Relaxed structures from a DFT study of gaseous [InF3]2; name: indium trifluoride dimer

They can include metastable forms and fragments. An ion may have rearranged or come apart. Learned potentials proposed many of the starting structures.

The neutral form of (InF3)2 (6 F and 2 In atoms, singlet), relaxed in ωB97X-D3(BJ):
8
pbc="F F F"
In -0.977 -0.416 1.24
F -0.211 -1.166 -0.558
F -2.82 0.05 0.999
F -0.102 -1.292 2.704
In 0.976 0.416 -1.24
F 0.224 1.159 0.566
F 0.085 1.288 -2.696
F 2.824 -0.04 -1.015

The cation of (InF3)2 (6 F and 2 In atoms, charge +1, doublet), relaxed in ωB97X-D3(BJ):
8
pbc="F F F"
In -0.829 -0.099 0.676
F 0.431 -1.444 -0.299
F -2.666 0.441 1.324
F -1.646 -0.938 2.33
In 1.409 0.164 -1.191
F 1.023 0.834 0.75
F -0.594 0.701 -1.245
F 2.873 0.341 -2.346

The anion of (InF3)2 (6 F and 2 In atoms, charge -1, doublet), relaxed in ωB97X-D3(BJ):
8
pbc="F F F"
In -0.572 0.13 1.02
F -0.399 -1.743 0.18
F -2.501 0.391 1.363
F 0.143 0.64 2.784
In 0.795 -0.673 -1.589
F -0.744 0.712 -1.027
F 1.817 0.378 -2.969
F 1.462 0.164 0.237
